Relaxed surfaces of MgNi2H3 (Cmce)

Miller indices refer to the conventional cell with roughly a = 4.5 Å, b = 8.7 Å, c = 4.6 Å. A slab's termination, or an adsorbate's site, needn't be the most stable one. Unless it was free, the lattice is the bulk crystal's, which may come from another functional.

A (001) slab with H added as an adsorbate (H37Mg12Ni24), relaxed in r2SCAN with the first 48 atoms held:
73
Lattice="-6.6921 4.3818 0 -6.6921 -4.3818 0 0 0 23.6063" pbc="T T F"
H -10.424 -1.92 6.251
H -5.963 -1.92 6.251
H -8.194 2.462 6.251
H -6.715 -4.324 6.416
H -8.945 0.058 6.416
H -4.484 0.058 6.416
Mg -11.295 0.019 6.905
Mg -6.834 0.019 6.905
Mg -2.372 0.019 6.905
Ni -9.181 -1.363 7.181
Ni -4.72 -1.363 7.181
Ni -6.951 3.019 7.181
Ni -6.793 -2.917 7.279
Ni -9.023 1.465 7.279
Ni -4.562 1.465 7.279
H -7.815 -1.809 8.079
H -3.354 -1.809 8.079
H -5.585 2.573 8.079
H -5.566 -2.349 8.296
H -7.797 2.033 8.296
H -3.335 2.033 8.296
Ni -8.683 -2.877 9.151
Ni -10.914 1.505 9.151
Ni -6.453 1.505 9.151
Mg -13.228 -0.059 9.419
Mg -8.767 -0.059 9.419
Mg -4.306 -0.059 9.419
Ni -6.482 -1.694 9.591
H -11.044 -0.062 9.578
H -6.583 -0.062 9.578
H -2.121 -0.062 9.578
Ni -8.713 2.688 9.591
Ni -4.252 2.688 9.591
H -5.342 -2.519 10.547
H -7.573 1.863 10.547
H -3.111 1.863 10.547
H -7.573 -2.519 10.559
H -9.803 1.863 10.559
H -5.342 1.863 10.559
Ni -8.713 -1.694 11.515
Ni -4.252 -1.694 11.515
H -13.275 -0.062 11.528
H -8.813 -0.062 11.528
H -4.352 -0.062 11.528
Ni -6.482 2.688 11.515
Mg -10.998 -0.059 11.687
Mg -6.536 -0.059 11.687
Mg -2.075 -0.059 11.687
Ni -6.462 -2.875 11.911
Ni -8.682 1.507 11.944
Ni -4.217 1.493 11.942
H -7.743 -2.25 12.816
H -10.025 1.968 12.84
H -5.531 2.084 12.797
H -5.528 -1.803 12.871
H -9.985 -1.803 12.982
H -7.734 2.563 12.967
Ni -6.728 1.482 13.821
Ni -2.296 1.465 13.798
Ni -4.566 -2.801 13.931
Ni -2.387 -1.37 13.903
Ni -4.628 2.954 13.941
Ni -6.806 -1.495 14.05
Mg -6.742 -4.336 14.227
Mg -8.954 -0.001 14.165
Mg -4.535 0.004 14.225
H -11.01 0.03 14.572
H -6.7 0.056 14.633
H -2.174 0.053 14.656
H -8.163 -1.945 14.861
H -3.564 -1.943 14.889
H -5.901 2.49 14.864
H -5.769 -2.407 14.962
